Relaxed structures from a DFT study of a free-standing (110) film of 8 cation layers cut from monoclinic (P21/c) ZrO2; with 1 × (3 O replaced by 2 N) on each face per 39 Å² cell

They can include metastable forms, forms that only their symmetry keeps from distorting, and reference structures, such as a clean host or a free molecule. Many lattices were held, and may come from another functional. Learned potentials proposed many of the starting structures, and made any amorphous part.

A film (4 N, 26 O and 16 Zr atoms), relaxed in r2SCAN+rVV10:
46
Lattice="5.2913 0 0 -0.8144 7.2829 0 0 0 27.2" pbc="T T F"
O 3.417 2.165 6.978
O 0.664 2.098 7.064
O 4.448 5.802 7.083
Zr 4.684 3.76 7.386
Zr 4.738 0.47 7.53
O 1.196 4.243 8.276
Zr 2.069 2.14 8.65
N 3.296 0.315 8.992
N 0.669 0.5 9.147
O 3.822 3.524 9.119
Zr 1.069 6.053 9.193
O 1.927 2.722 10.724
O -0.29 5.516 10.727
O 2.356 5.588 10.724
Zr 4.58 0.058 10.801
Zr 3.692 3.861 11.175
O 4.543 2.014 11.435
O 1.133 0.317 12.049
Zr 1.112 5.761 12.517
Zr 1.083 2.285 12.575
O 2.971 6.883 12.743
O 2.475 4 12.93
O -0.172 4.064 12.859
O 2.399 1.841 14.27
O 5.046 1.776 14.34
O 1.088 6.24 14.457
Zr 3.791 3.555 14.625
Zr 3.762 0.079 14.683
O 3.741 5.524 15.15
O 0.331 3.828 15.764
Zr 1.184 1.981 16.025
Zr 0.294 5.784 16.398
O 2.52 0.254 16.476
O 5.166 0.325 16.473
O 2.947 3.121 16.475
Zr 2.994 7.071 18.007
O 1.053 2.32 18.08
N 4.207 5.34 18.053
N 1.58 5.528 18.208
Zr 2.808 3.703 18.549
O 3.679 1.601 18.921
Zr 0.139 5.373 19.67
Zr 0.191 2.084 19.813
O 0.421 0.039 20.113
O 4.213 3.745 20.137
O 1.459 3.677 20.222

A film (4 N, 26 O and 16 Zr atoms), relaxed in r2SCAN+rVV10:
46
Lattice="5.2913 0 0 -0.8144 7.2829 0 0 0 27.2" pbc="T T F"
O 3.424 2.171 6.983
O 0.67 2.098 7.062
O 4.519 5.815 7.137
Zr 4.697 3.754 7.4
Zr 4.742 0.477 7.543
O 1.205 4.227 8.299
Zr 2.069 2.144 8.658
N 3.283 0.306 8.985
O 3.824 3.521 9.126
N 0.656 0.525 9.165
Zr 1.043 6.062 9.178
O 1.927 2.713 10.734
O -0.307 5.528 10.723
O 2.334 5.591 10.719
Zr 4.558 0.063 10.816
Zr 3.683 3.868 11.18
O 4.533 2.022 11.437
O 1.095 0.316 12.074
Zr 1.103 5.77 12.5
Zr 1.071 2.296 12.577
O 2.931 6.911 12.742
O 2.463 4.018 12.926
O -0.181 4.07 12.853
O 2.376 1.849 14.257
O 5.022 1.779 14.362
O 1.098 6.224 14.465
Zr 3.765 3.571 14.63
Zr 3.743 0.098 14.708
O 3.758 5.555 15.119
O 0.281 3.841 15.761
Zr 1.157 1.981 16.023
Zr 0.312 5.817 16.336
O 2.853 3.199 16.44
O 2.511 0.294 16.472
O 5.156 0.298 16.516
O 4.165 5.256 17.939
O 0.956 2.379 18.052
Zr 3.015 7.096 18.108
N 1.53 5.571 18.204
Zr 2.641 3.687 18.54
O 3.541 1.722 18.751
Zr 0.032 5.383 19.635
Zr 0.006 2.091 19.759
N -0.808 7.267 19.849
O 4.056 3.811 20.074
O 1.324 3.677 20.217

A film (4 N, 26 O and 16 Zr atoms), relaxed in r2SCAN+rVV10:
46
Lattice="5.2913 0 0 -0.8144 7.2829 0 0 0 27.2" pbc="T T F"
O 3.545 2.174 6.985
O 0.812 2.041 7.128
Zr 4.863 3.761 7.442
N -0.426 5.87 7.351
Zr 4.835 0.471 7.569
O 1.32 4.127 8.459
Zr 2.228 2.164 8.662
N 3.336 0.28 8.996
O 3.904 3.478 9.147
Zr 1.034 6.042 9.089
O 0.701 0.596 9.265
O -0.29 5.554 10.684
O 2.352 5.556 10.728
O 2.017 2.641 10.766
Zr 4.548 0.032 10.876
Zr 3.71 3.866 11.179
O 4.586 2.012 11.433
O 1.082 0.288 12.104
Zr 1.122 5.75 12.477
Zr 1.096 2.281 12.571
O 2.922 6.933 12.735
O -0.158 4.069 12.834
O 2.485 4.01 12.937
O 2.385 1.836 14.263
O 5.028 1.777 14.366
O 1.135 6.196 14.464
Zr 3.775 3.564 14.629
Zr 3.749 0.094 14.723
O 3.789 5.558 15.097
O 0.285 3.834 15.766
Zr 1.162 1.981 16.021
Zr 0.324 5.814 16.324
O 2.856 3.206 16.434
O 2.52 0.291 16.472
O 5.163 0.293 16.516
O 4.172 5.253 17.936
O 0.969 2.371 18.053
Zr 3.024 7.092 18.111
N 1.538 5.569 18.203
Zr 2.647 3.686 18.538
O 3.554 1.723 18.742
Zr 0.039 5.379 19.631
Zr 0.012 2.089 19.758
N -0.805 7.263 19.848
O 4.063 3.808 20.073
O 1.33 3.676 20.215
